Relaxed structures from a DFT study of CHCHC adsorbed on Ru(0001) precovered with 11.8 O per nm²

They can include metastable forms and reference structures, such as a clean host or a free molecule. Learned potentials proposed many of the starting structures, and made any amorphous part.

A slab (C3H2O12Ru64), relaxed in rev-vdW-DF2 with the first 32 atoms held:
81
Lattice="10.8425 0 0 -5.4212 9.3898 0 0 0 22.5" pbc="T T F"
Ru 0 1.565 6
Ru 2.711 1.565 6
Ru 5.421 1.565 6
Ru 8.132 1.565 6
Ru -1.355 3.912 6
Ru 1.355 3.912 6
Ru 4.066 3.912 6
Ru 6.777 3.912 6
Ru -2.711 6.26 6
Ru 0 6.26 6
Ru 2.711 6.26 6
Ru 5.421 6.26 6
Ru -4.066 8.607 6
Ru -1.355 8.607 6
Ru 1.355 8.607 6
Ru 4.066 8.607 6
Ru 1.355 0.783 8.138
Ru 4.066 0.783 8.138
Ru 6.777 0.783 8.138
Ru 9.487 0.783 8.138
Ru 0 3.13 8.138
Ru 2.711 3.13 8.138
Ru 5.421 3.13 8.138
Ru 8.132 3.13 8.138
Ru -1.355 5.477 8.138
Ru 1.355 5.477 8.138
Ru 4.066 5.477 8.138
Ru 6.777 5.477 8.138
Ru -2.711 7.825 8.138
Ru 0 7.825 8.138
Ru 2.711 7.825 8.138
Ru 5.421 7.825 8.138
Ru 2.716 1.564 10.246
Ru 5.408 1.555 10.241
Ru -1.353 3.91 10.226
Ru 1.353 3.924 10.247
Ru 6.763 3.914 10.241
Ru 0.011 1.575 10.286
Ru 8.089 1.554 10.299
Ru 4.061 3.913 10.308
Ru 2.704 6.247 10.251
Ru -2.722 6.267 10.274
Ru -0.003 6.259 10.278
Ru 5.421 6.262 10.261
Ru -4.079 8.598 10.258
Ru -1.358 8.613 10.279
Ru 1.338 8.619 10.271
Ru 4.064 8.587 10.27
Ru 1.336 0.8 12.399
Ru 9.515 0.871 12.387
Ru -0.017 3.104 12.398
Ru 2.719 3.139 12.403
Ru 5.415 3.122 12.408
Ru 8.162 3.139 12.367
Ru 4.069 5.438 12.425
Ru 4.084 0.815 12.489
Ru -1.357 5.466 12.491
Ru 1.373 5.451 12.468
Ru 6.75 5.463 12.465
Ru -2.727 7.842 12.499
Ru -0.014 7.821 12.485
Ru 2.684 7.808 12.471
Ru 5.419 7.852 12.524
Ru 6.86 0.805 12.639
O 6.762 3.863 13.646
C 4.019 8.687 13.638
O 2.672 1.623 13.657
O 5.394 1.65 13.732
O -1.345 3.831 13.683
O 1.365 3.838 13.659
O -2.738 6.247 13.685
O 0.014 6.237 13.683
O 2.754 6.177 13.691
O 5.386 6.198 13.693
O 1.328 8.546 13.732
O -1.36 8.634 13.693
O -4.085 8.695 13.72
C 8.203 1.268 14.153
C 9.232 0.372 14.544
H 7.993 2.122 14.806
H 9.919 0.601 15.366

A slab (C3H2O12Ru64), relaxed in rev-vdW-DF2 with the first 32 atoms held:
81
Lattice="10.8425 0 0 -5.4212 9.3898 0 0 0 22.5" pbc="T T F"
Ru 0 1.565 6
Ru 2.711 1.565 6
Ru 5.421 1.565 6
Ru 8.132 1.565 6
Ru -1.355 3.912 6
Ru 1.355 3.912 6
Ru 4.066 3.912 6
Ru 6.777 3.912 6
Ru -2.711 6.26 6
Ru 0 6.26 6
Ru 2.711 6.26 6
Ru 5.421 6.26 6
Ru -4.066 8.607 6
Ru -1.355 8.607 6
Ru 1.355 8.607 6
Ru 4.066 8.607 6
Ru 1.355 0.783 8.138
Ru 4.066 0.783 8.138
Ru 6.777 0.783 8.138
Ru 9.487 0.783 8.138
Ru 0 3.13 8.138
Ru 2.711 3.13 8.138
Ru 5.421 3.13 8.138
Ru 8.132 3.13 8.138
Ru -1.355 5.477 8.138
Ru 1.355 5.477 8.138
Ru 4.066 5.477 8.138
Ru 6.777 5.477 8.138
Ru -2.711 7.825 8.138
Ru 0 7.825 8.138
Ru 2.711 7.825 8.138
Ru 5.421 7.825 8.138
Ru -1.36 3.902 10.213
Ru 6.766 3.9 10.243
Ru -4.093 8.601 10.243
Ru 0.013 1.575 10.282
Ru 2.714 1.568 10.263
Ru 5.41 1.561 10.257
Ru 8.091 1.564 10.298
Ru 1.355 3.917 10.263
Ru 4.06 3.916 10.283
Ru 2.714 6.244 10.259
Ru -2.72 6.27 10.301
Ru 0.002 6.266 10.256
Ru 5.405 6.268 10.263
Ru -1.346 8.613 10.262
Ru 1.331 8.622 10.276
Ru 4.068 8.589 10.264
Ru 1.351 0.796 12.409
Ru 9.517 0.871 12.381
Ru -0.005 3.113 12.405
Ru 8.159 3.167 12.367
Ru -1.375 5.488 12.405
Ru 6.809 5.494 12.399
Ru -2.717 7.802 12.423
Ru 4.095 0.782 12.519
Ru 2.683 3.115 12.475
Ru 5.458 3.11 12.489
Ru 1.352 5.469 12.5
Ru 4.076 5.482 12.497
Ru -0.045 7.797 12.469
Ru 2.692 7.814 12.464
Ru 5.438 7.845 12.505
Ru 6.866 0.807 12.628
O -1.358 3.9 13.644
C 4.04 8.69 13.629
O 2.651 1.558 13.684
O 1.307 3.845 13.692
O 4.072 3.894 13.67
O 6.858 3.945 13.663
O -0.077 6.236 13.684
O 2.721 6.256 13.718
O 5.514 6.253 13.688
O 1.319 8.541 13.703
O -4.036 8.634 13.683
O -1.4 8.552 13.693
O 5.441 1.582 13.762
C 8.218 1.269 14.143
C 9.247 0.373 14.537
H 8.005 2.122 14.798
H 9.932 0.605 15.36

A slab (C3H2O12Ru64), relaxed in rev-vdW-DF2 with the first 32 atoms held:
81
Lattice="10.8425 0 0 -5.4212 9.3898 0 0 0 22.5" pbc="T T F"
Ru 0 1.565 6
Ru 2.711 1.565 6
Ru 5.421 1.565 6
Ru 8.132 1.565 6
Ru -1.355 3.912 6
Ru 1.355 3.912 6
Ru 4.066 3.912 6
Ru 6.777 3.912 6
Ru -2.711 6.26 6
Ru 0 6.26 6
Ru 2.711 6.26 6
Ru 5.421 6.26 6
Ru -4.066 8.607 6
Ru -1.355 8.607 6
Ru 1.355 8.607 6
Ru 4.066 8.607 6
Ru 1.355 0.783 8.138
Ru 4.066 0.783 8.138
Ru 6.777 0.783 8.138
Ru 9.487 0.783 8.138
Ru 0 3.13 8.138
Ru 2.711 3.13 8.138
Ru 5.421 3.13 8.138
Ru 8.132 3.13 8.138
Ru -1.355 5.477 8.138
Ru 1.355 5.477 8.138
Ru 4.066 5.477 8.138
Ru 6.777 5.477 8.138
Ru -2.711 7.825 8.138
Ru 0 7.825 8.138
Ru 2.711 7.825 8.138
Ru 5.421 7.825 8.138
Ru -1.355 3.907 10.235
Ru 6.753 3.903 10.241
Ru 2.708 6.248 10.246
Ru -4.07 8.604 10.238
Ru 0.014 1.574 10.284
Ru 2.714 1.57 10.255
Ru 5.413 1.561 10.259
Ru 8.089 1.56 10.293
Ru 1.352 3.914 10.262
Ru 4.064 3.909 10.264
Ru -2.717 6.27 10.259
Ru -0.01 6.26 10.274
Ru 5.404 6.266 10.306
Ru -1.36 8.611 10.282
Ru 1.339 8.619 10.278
Ru 4.055 8.589 10.251
Ru 1.349 0.812 12.404
Ru 9.522 0.859 12.381
Ru -0.01 3.094 12.405
Ru 8.162 3.145 12.373
Ru 4.09 5.503 12.418
Ru 6.746 5.499 12.42
Ru 2.708 7.797 12.448
Ru 5.416 7.827 12.441
Ru 4.087 0.791 12.51
Ru 2.693 3.117 12.472
Ru 5.451 3.137 12.467
Ru -1.362 5.472 12.503
Ru 1.346 5.468 12.493
Ru -2.752 7.821 12.48
Ru -0.02 7.808 12.485
Ru 6.872 0.8 12.625
C 4.066 8.625 13.633
O 2.655 1.562 13.695
O 5.438 1.604 13.736
O -1.345 3.824 13.674
O 1.312 3.844 13.679
O 6.809 3.938 13.651
O 4.098 3.962 13.655
O 2.776 6.237 13.693
O -2.799 6.255 13.693
O -0.008 6.25 13.712
O 1.348 8.54 13.705
O -4.125 8.647 13.683
O -1.377 8.602 13.689
C 8.237 1.221 14.146
C 9.257 0.312 14.532
H 8.045 2.076 14.804
H 9.941 0.542 15.357

A slab (C3H2O12Ru64), relaxed in rev-vdW-DF2 with the first 32 atoms held:
81
Lattice="10.8425 0 0 -5.4212 9.3898 0 0 0 22.5" pbc="T T F"
Ru 0 1.565 6
Ru 2.711 1.565 6
Ru 5.421 1.565 6
Ru 8.132 1.565 6
Ru -1.355 3.912 6
Ru 1.355 3.912 6
Ru 4.066 3.912 6
Ru 6.777 3.912 6
Ru -2.711 6.26 6
Ru 0 6.26 6
Ru 2.711 6.26 6
Ru 5.421 6.26 6
Ru -4.066 8.607 6
Ru -1.355 8.607 6
Ru 1.355 8.607 6
Ru 4.066 8.607 6
Ru 1.355 0.783 8.138
Ru 4.066 0.783 8.138
Ru 6.777 0.783 8.138
Ru 9.487 0.783 8.138
Ru 0 3.13 8.138
Ru 2.711 3.13 8.138
Ru 5.421 3.13 8.138
Ru 8.132 3.13 8.138
Ru -1.355 5.477 8.138
Ru 1.355 5.477 8.138
Ru 4.066 5.477 8.138
Ru 6.777 5.477 8.138
Ru -2.711 7.825 8.138
Ru 0 7.825 8.138
Ru 2.711 7.825 8.138
Ru 5.421 7.825 8.138
Ru -1.366 3.908 10.244
Ru -2.73 6.27 10.25
Ru -4.083 8.598 10.25
Ru 0.003 1.57 10.255
Ru 2.719 1.573 10.26
Ru 5.413 1.561 10.262
Ru 8.111 1.556 10.27
Ru 1.354 3.919 10.257
Ru 4.059 3.916 10.276
Ru 6.765 3.906 10.261
Ru 2.712 6.244 10.264
Ru 0.01 6.268 10.251
Ru 5.412 6.257 10.276
Ru -1.355 8.613 10.284
Ru 1.34 8.615 10.271
Ru 4.062 8.59 10.271
Ru -0.051 3.13 12.334
Ru 8.195 3.145 12.348
Ru 1.333 0.787 12.39
Ru 9.524 0.909 12.382
Ru -1.36 5.451 12.385
Ru 4.087 0.788 12.504
Ru 2.673 3.123 12.482
Ru 5.44 3.113 12.495
Ru 1.319 5.441 12.471
Ru 4.065 5.472 12.491
Ru 6.799 5.459 12.464
Ru -2.727 7.837 12.493
Ru -0.01 7.816 12.486
Ru 2.684 7.812 12.477
Ru 5.412 7.854 12.524
Ru 6.866 0.798 12.618
C 4.02 8.707 13.633
O 2.633 1.56 13.665
O 5.432 1.584 13.743
O 1.201 3.816 13.679
O 4.056 3.902 13.691
O 6.898 3.866 13.665
O -2.674 6.201 13.663
O -0.052 6.188 13.666
O 2.691 6.228 13.695
O 5.445 6.245 13.696
O -1.362 8.608 13.695
O 1.337 8.552 13.733
O -4.094 8.688 13.715
C 8.234 1.315 14.111
C 9.249 0.402 14.527
H 8.02 2.166 14.77
H 9.934 0.628 15.351

A slab (O12Ru64), relaxed in rev-vdW-DF2 with the first 32 atoms held:
76
Lattice="10.8425 0 0 -5.4212 9.3898 0 0 0 22.5" pbc="T T F"
Ru 0 1.565 6
Ru 2.711 1.565 6
Ru 5.421 1.565 6
Ru 8.132 1.565 6
Ru -1.355 3.912 6
Ru 1.355 3.912 6
Ru 4.066 3.912 6
Ru 6.777 3.912 6
Ru -2.711 6.26 6
Ru 0 6.26 6
Ru 2.711 6.26 6
Ru 5.421 6.26 6
Ru -4.066 8.607 6
Ru -1.355 8.607 6
Ru 1.355 8.607 6
Ru 4.066 8.607 6
Ru 1.355 0.783 8.138
Ru 4.066 0.783 8.138
Ru 6.777 0.783 8.138
Ru 9.487 0.783 8.138
Ru 0 3.13 8.138
Ru 2.711 3.13 8.138
Ru 5.421 3.13 8.138
Ru 8.132 3.13 8.138
Ru -1.355 5.477 8.138
Ru 1.355 5.477 8.138
Ru 4.066 5.477 8.138
Ru 6.777 5.477 8.138
Ru -2.711 7.825 8.138
Ru 0 7.825 8.138
Ru 2.711 7.825 8.138
Ru 5.421 7.825 8.138
Ru -1.364 3.909 10.235
Ru 6.773 3.906 10.245
Ru 5.409 6.268 10.245
Ru -4.079 8.609 10.237
Ru -0.003 1.57 10.277
Ru 2.709 1.571 10.264
Ru 5.418 1.572 10.264
Ru 8.123 1.575 10.282
Ru 1.358 3.916 10.267
Ru 4.058 3.916 10.289
Ru -2.716 6.266 10.322
Ru 0.006 6.263 10.269
Ru 2.709 6.258 10.265
Ru -1.352 8.615 10.272
Ru 1.349 8.612 10.256
Ru 4.066 8.607 10.278
Ru 9.483 0.782 12.325
Ru 1.304 0.794 12.417
Ru 6.831 0.805 12.421
Ru -0.015 3.083 12.415
Ru 8.144 3.108 12.4
Ru -1.375 5.489 12.424
Ru 6.804 5.496 12.407
Ru -2.712 7.803 12.427
Ru 2.756 7.864 12.418
Ru 5.403 7.853 12.404
Ru 4.07 0.782 12.51
Ru 2.677 3.112 12.48
Ru 5.452 3.118 12.475
Ru 1.356 5.481 12.51
Ru 4.069 5.513 12.479
Ru -0.022 7.812 12.486
O -1.369 3.852 13.642
O -4.125 8.626 13.644
O 2.631 1.547 13.684
O 5.514 1.557 13.695
O 1.3 3.852 13.687
O 4.07 3.914 13.662
O 6.852 3.931 13.658
O -0.061 6.246 13.7
O 2.748 6.348 13.697
O 5.474 6.319 13.657
O -1.397 8.563 13.7
O 1.456 8.665 13.657
